Relaxed structures from a DFT study of Zn(C2H5)F adsorbed on Rh(111)

They can include metastable forms and reference structures, such as a clean host or a free molecule. Learned potentials proposed many of the starting structures, and made any amorphous part.

A slab (C2FH5Rh64Zn), relaxed in rev-vdW-DF2 with the first 32 atoms held:
73
Lattice="10.7803 0 0 -5.3901 9.336 0 0 0 25" pbc="T T F"
Rh 0 1.556 6
Rh 2.695 1.556 6
Rh 5.39 1.556 6
Rh 8.085 1.556 6
Rh -1.347 3.89 6
Rh 1.347 3.89 6
Rh 4.043 3.89 6
Rh 6.738 3.89 6
Rh -2.695 6.224 6
Rh 0 6.224 6
Rh 2.695 6.224 6
Rh 5.39 6.224 6
Rh -4.043 8.558 6
Rh -1.348 8.558 6
Rh 1.348 8.558 6
Rh 4.043 8.558 6
Rh 1.347 0.778 8.2
Rh 4.043 0.778 8.2
Rh 6.738 0.778 8.2
Rh 9.433 0.778 8.2
Rh 0 3.112 8.2
Rh 2.695 3.112 8.2
Rh 5.39 3.112 8.2
Rh 8.085 3.112 8.2
Rh -1.347 5.446 8.2
Rh 1.347 5.446 8.2
Rh 4.043 5.446 8.2
Rh 6.738 5.446 8.2
Rh -2.695 7.78 8.2
Rh 0 7.78 8.2
Rh 2.695 7.78 8.2
Rh 5.39 7.78 8.2
Rh 2.688 0.001 10.361
Rh 5.387 -0.001 10.361
Rh 8.078 0.002 10.365
Rh 10.776 0.001 10.364
Rh 1.342 2.338 10.367
Rh 4.036 2.336 10.364
Rh 6.731 2.338 10.364
Rh 9.426 2.34 10.364
Rh -2.7 4.682 10.385
Rh -0.009 4.672 10.362
Rh 2.688 4.671 10.364
Rh 5.386 4.672 10.363
Rh -4.041 7.002 10.382
Rh -1.36 7.002 10.391
Rh 1.34 7.01 10.361
Rh 4.038 7.004 10.363
Rh -0.009 1.561 12.53
Rh 2.688 1.561 12.532
Rh 5.378 1.561 12.531
Rh 8.079 1.561 12.527
Rh -1.346 3.879 12.529
Rh 1.341 3.892 12.533
Rh 4.032 3.892 12.529
Rh 6.721 3.879 12.525
Rh 0.02 6.212 12.536
Rh 2.686 6.227 12.529
Rh 5.361 6.227 12.527
Rh -4.06 8.58 12.529
Rh -1.359 8.588 12.535
Rh 1.345 8.565 12.544
Rh 4.034 8.563 12.528
Rh -2.724 6.216 12.599
F -2.838 6.203 14.723
Zn -1.107 7.13 14.778
H 1.669 8.498 14.923
H 5.968 0.386 15.618
C 1.089 8.772 15.834
C 0.122 7.671 16.233
H 0.644 6.742 16.51
H 1.842 8.965 16.618
H -0.526 7.969 17.071

A slab (C2FH5Rh64Zn), relaxed in rev-vdW-DF2 with the first 32 atoms held:
73
Lattice="10.7803 0 0 -5.3901 9.336 0 0 0 25" pbc="T T F"
Rh 0 1.556 6
Rh 2.695 1.556 6
Rh 5.39 1.556 6
Rh 8.085 1.556 6
Rh -1.347 3.89 6
Rh 1.347 3.89 6
Rh 4.043 3.89 6
Rh 6.738 3.89 6
Rh -2.695 6.224 6
Rh 0 6.224 6
Rh 2.695 6.224 6
Rh 5.39 6.224 6
Rh -4.043 8.558 6
Rh -1.348 8.558 6
Rh 1.348 8.558 6
Rh 4.043 8.558 6
Rh 1.347 0.778 8.2
Rh 4.043 0.778 8.2
Rh 6.738 0.778 8.2
Rh 9.433 0.778 8.2
Rh 0 3.112 8.2
Rh 2.695 3.112 8.2
Rh 5.39 3.112 8.2
Rh 8.085 3.112 8.2
Rh -1.347 5.446 8.2
Rh 1.347 5.446 8.2
Rh 4.043 5.446 8.2
Rh 6.738 5.446 8.2
Rh -2.695 7.78 8.2
Rh 0 7.78 8.2
Rh 2.695 7.78 8.2
Rh 5.39 7.78 8.2
Rh -0.002 0.002 10.355
Rh 2.688 0.016 10.376
Rh 5.381 0.002 10.37
Rh 8.079 0.004 10.367
Rh -1.345 2.338 10.367
Rh 1.345 2.334 10.371
Rh 4.026 2.331 10.377
Rh 6.728 2.331 10.372
Rh -2.691 4.67 10.36
Rh 0 4.669 10.376
Rh 2.693 4.667 10.36
Rh 5.387 4.666 10.365
Rh -4.043 7.005 10.364
Rh -1.348 7.019 10.394
Rh 1.34 7.005 10.367
Rh 4.038 7.002 10.364
Rh -0.004 1.527 12.532
Rh 5.423 1.581 12.534
Rh 8.092 1.56 12.536
Rh 1.38 3.889 12.539
Rh 4.038 3.911 12.526
Rh 6.739 3.9 12.525
Rh -2.704 6.214 12.527
Rh -0.001 6.223 12.544
Rh 2.688 6.228 12.53
Rh 5.382 6.218 12.532
Rh -4.093 8.535 12.516
Rh 1.356 8.553 12.526
Rh 4.029 8.555 12.527
Rh -1.366 3.901 12.554
Rh -1.371 8.553 12.595
Rh 2.705 1.53 12.654
C 3.386 0.6 14.43
H -1.646 8.826 14.44
Zn 0.014 3.103 14.592
H 5.375 1.557 14.688
H 2.422 0.506 14.962
C 4.398 1.41 15.22
H 4.006 2.407 15.467
H 4.67 0.894 16.159
F 0.232 2.943 16.351

A slab (C2FH5Rh64Zn), relaxed in rev-vdW-DF2 with the first 32 atoms held:
73
Lattice="10.7803 0 0 -5.3901 9.336 0 0 0 25" pbc="T T F"
Rh 0 1.556 6
Rh 2.695 1.556 6
Rh 5.39 1.556 6
Rh 8.085 1.556 6
Rh -1.347 3.89 6
Rh 1.347 3.89 6
Rh 4.043 3.89 6
Rh 6.738 3.89 6
Rh -2.695 6.224 6
Rh 0 6.224 6
Rh 2.695 6.224 6
Rh 5.39 6.224 6
Rh -4.043 8.558 6
Rh -1.348 8.558 6
Rh 1.348 8.558 6
Rh 4.043 8.558 6
Rh 1.347 0.778 8.2
Rh 4.043 0.778 8.2
Rh 6.738 0.778 8.2
Rh 9.433 0.778 8.2
Rh 0 3.112 8.2
Rh 2.695 3.112 8.2
Rh 5.39 3.112 8.2
Rh 8.085 3.112 8.2
Rh -1.347 5.446 8.2
Rh 1.347 5.446 8.2
Rh 4.043 5.446 8.2
Rh 6.738 5.446 8.2
Rh -2.695 7.78 8.2
Rh 0 7.78 8.2
Rh 2.695 7.78 8.2
Rh 5.39 7.78 8.2
Rh 2.689 0.003 10.363
Rh 5.387 0.004 10.364
Rh 8.08 0.009 10.378
Rh 10.772 0.005 10.365
Rh 1.338 2.337 10.364
Rh 4.042 2.336 10.363
Rh 6.741 2.333 10.387
Rh 9.417 2.332 10.387
Rh -0.005 4.67 10.355
Rh 2.689 4.669 10.365
Rh 5.385 4.669 10.355
Rh 8.079 4.67 10.373
Rh -1.354 7.004 10.368
Rh 1.342 7.005 10.363
Rh 4.036 7.005 10.364
Rh 6.733 7.003 10.368
Rh 0.01 1.56 12.531
Rh 2.687 1.562 12.528
Rh 5.363 1.559 12.532
Rh -1.337 3.906 12.534
Rh 1.34 3.895 12.531
Rh 4.032 3.894 12.53
Rh 6.709 3.914 12.538
Rh -2.704 6.236 12.549
Rh -0.005 6.224 12.528
Rh 2.686 6.225 12.531
Rh 5.378 6.225 12.527
Rh 1.331 8.546 12.524
Rh 4.045 8.544 12.526
Rh -4.048 8.565 12.529
Rh -1.357 8.566 12.527
Rh 8.081 1.538 12.595
F 8.067 1.423 14.722
Zn 8.072 3.385 14.783
H -2.901 6.473 14.922
H -1.272 6.144 15.564
C -2.343 6.112 15.817
C 7.984 4.726 16.237
H 6.931 4.714 16.557
H -2.526 6.865 16.604
H -2.181 4.317 17.054

A slab (C2FH5Rh64Zn), relaxed in rev-vdW-DF2 with the first 32 atoms held:
73
Lattice="10.7803 0 0 -5.3901 9.336 0 0 0 25" pbc="T T F"
Rh 0 1.556 6
Rh 2.695 1.556 6
Rh 5.39 1.556 6
Rh 8.085 1.556 6
Rh -1.347 3.89 6
Rh 1.347 3.89 6
Rh 4.043 3.89 6
Rh 6.738 3.89 6
Rh -2.695 6.224 6
Rh 0 6.224 6
Rh 2.695 6.224 6
Rh 5.39 6.224 6
Rh -4.043 8.558 6
Rh -1.348 8.558 6
Rh 1.348 8.558 6
Rh 4.043 8.558 6
Rh 1.347 0.778 8.2
Rh 4.043 0.778 8.2
Rh 6.738 0.778 8.2
Rh 9.433 0.778 8.2
Rh 0 3.112 8.2
Rh 2.695 3.112 8.2
Rh 5.39 3.112 8.2
Rh 8.085 3.112 8.2
Rh -1.347 5.446 8.2
Rh 1.347 5.446 8.2
Rh 4.043 5.446 8.2
Rh 6.738 5.446 8.2
Rh -2.695 7.78 8.2
Rh 0 7.78 8.2
Rh 2.695 7.78 8.2
Rh 5.39 7.78 8.2
Rh 2.691 0.003 10.367
Rh 5.385 0.004 10.373
Rh 8.079 0.015 10.388
Rh 10.772 0.005 10.365
Rh 1.341 2.338 10.364
Rh 4.039 2.338 10.355
Rh 6.741 2.332 10.386
Rh 9.422 2.335 10.378
Rh -0.005 4.671 10.363
Rh 2.692 4.673 10.365
Rh 5.388 4.668 10.363
Rh 8.08 4.669 10.364
Rh -1.352 7.007 10.369
Rh 1.343 7.006 10.355
Rh 4.035 7.009 10.364
Rh 6.732 7.006 10.363
Rh 0.013 1.561 12.527
Rh 2.689 1.565 12.527
Rh 5.356 1.57 12.537
Rh -1.346 3.91 12.524
Rh 1.343 3.897 12.531
Rh 4.034 3.897 12.53
Rh 6.721 3.912 12.532
Rh -2.706 6.228 12.529
Rh -0.003 6.227 12.529
Rh 2.687 6.228 12.531
Rh 5.381 6.228 12.528
Rh 1.337 8.541 12.536
Rh 4.044 8.548 12.531
Rh -4.052 8.56 12.528
Rh -1.361 8.559 12.55
Rh 8.097 1.57 12.595
F 8.177 1.655 14.721
Zn 6.492 0.649 14.784
H -1.448 8.238 14.935
H 3.381 0.48 15.543
C -1.434 8.918 15.817
C -0.015 9.251 16.244
H -1.994 8.39 16.609
H 0.532 8.361 16.59
H 5.402 0.671 17.043

A slab (C2FH5Rh64Zn), relaxed in rev-vdW-DF2 with the first 32 atoms held:
73
Lattice="10.7803 0 0 -5.3901 9.336 0 0 0 25" pbc="T T F"
Rh 0 1.556 6
Rh 2.695 1.556 6
Rh 5.39 1.556 6
Rh 8.085 1.556 6
Rh -1.347 3.89 6
Rh 1.347 3.89 6
Rh 4.043 3.89 6
Rh 6.738 3.89 6
Rh -2.695 6.224 6
Rh 0 6.224 6
Rh 2.695 6.224 6
Rh 5.39 6.224 6
Rh -4.043 8.558 6
Rh -1.348 8.558 6
Rh 1.348 8.558 6
Rh 4.043 8.558 6
Rh 1.347 0.778 8.2
Rh 4.043 0.778 8.2
Rh 6.738 0.778 8.2
Rh 9.433 0.778 8.2
Rh 0 3.112 8.2
Rh 2.695 3.112 8.2
Rh 5.39 3.112 8.2
Rh 8.085 3.112 8.2
Rh -1.347 5.446 8.2
Rh 1.347 5.446 8.2
Rh 4.043 5.446 8.2
Rh 6.738 5.446 8.2
Rh -2.695 7.78 8.2
Rh 0 7.78 8.2
Rh 2.695 7.78 8.2
Rh 5.39 7.78 8.2
Rh 2.689 0.003 10.363
Rh 5.387 0.004 10.364
Rh 8.079 0.009 10.378
Rh 10.771 0.005 10.365
Rh 1.338 2.337 10.364
Rh 4.042 2.336 10.363
Rh 6.741 2.333 10.386
Rh 9.417 2.332 10.388
Rh -0.005 4.67 10.355
Rh 2.689 4.669 10.365
Rh 5.385 4.67 10.355
Rh 8.079 4.67 10.373
Rh -1.355 7.003 10.369
Rh 1.342 7.005 10.363
Rh 4.036 7.005 10.364
Rh 6.733 7.004 10.367
Rh 0.009 1.56 12.531
Rh 2.687 1.562 12.528
Rh 5.362 1.56 12.532
Rh -1.337 3.908 12.535
Rh 1.34 3.895 12.531
Rh 4.032 3.894 12.53
Rh 6.709 3.912 12.538
Rh -2.703 6.236 12.55
Rh -0.004 6.225 12.529
Rh 2.686 6.225 12.531
Rh 5.379 6.224 12.527
Rh 1.331 8.546 12.524
Rh 4.045 8.544 12.527
Rh -4.049 8.565 12.528
Rh -1.357 8.565 12.529
Rh 8.079 1.538 12.595
F 8.037 1.424 14.722
Zn 8.084 3.384 14.784
H -2.509 6.471 14.911
H 6.657 6.138 15.588
C -3.047 6.11 15.818
C -2.579 4.727 16.233
H -1.519 4.721 16.529
H -2.851 6.867 16.599
H 7.606 4.318 17.063
